Relaxed crystal structures

EuTaCN (R3m), relaxed in r2SCAN:
{"group": "R3m", "cell": {"a": 3.255, "c": 17.28}, "sites": [["Eu", "3a", 0, 0, 0], ["Ta", "3a", 0, 0, 0.4994], ["N", "3a", 0, 0, 0.2365], ["C", "3a", 0, 0, 0.7673]]}

EuWC2 (Pnma), relaxed in r2SCAN:
{"group": "Pnma", "cell": {"a": 5.753, "b": 3.672, "c": 10.59}, "sites": [["Eu", "4c", 0.087, 0.25, 0.1388], ["W", "4c", 0.4172, 0.25, 0.8915], ["C", "4c", 0.148, 0.25, 0.7467], ["C", "4c", 0.6901, 0.25, 0.0391]]}

Eu2ScTaN4 (P2/m), relaxed in r2SCAN:
{"group": "P2/m", "cell": {"a": 5.673, "b": 3.269, "c": 5.972, "beta": 108.34}, "sites": [["Ta", "1a", 0, 0, 0], ["Sc", "1e", 0.5, 0.5, 0], ["Eu", "1f", 0, 0.5, 0.5], ["Eu", "1g", 0.5, 0, 0.5], ["N", "2m", 0.7528, 0, 0.2061], ["N", "2n", 0.2236, 0.5, 0.2053]]}

EuHfN2 (Fd-3m), relaxed in r2SCAN:
{"group": "Fd-3m", "origin": 2, "cell": {"a": 9.555}, "sites": [["Eu", "16c", 0, 0, 0], ["Hf", "16d", 0.5, 0.5, 0.5], ["N", "32e", 0.2632, 0.2632, 0.2632]]}
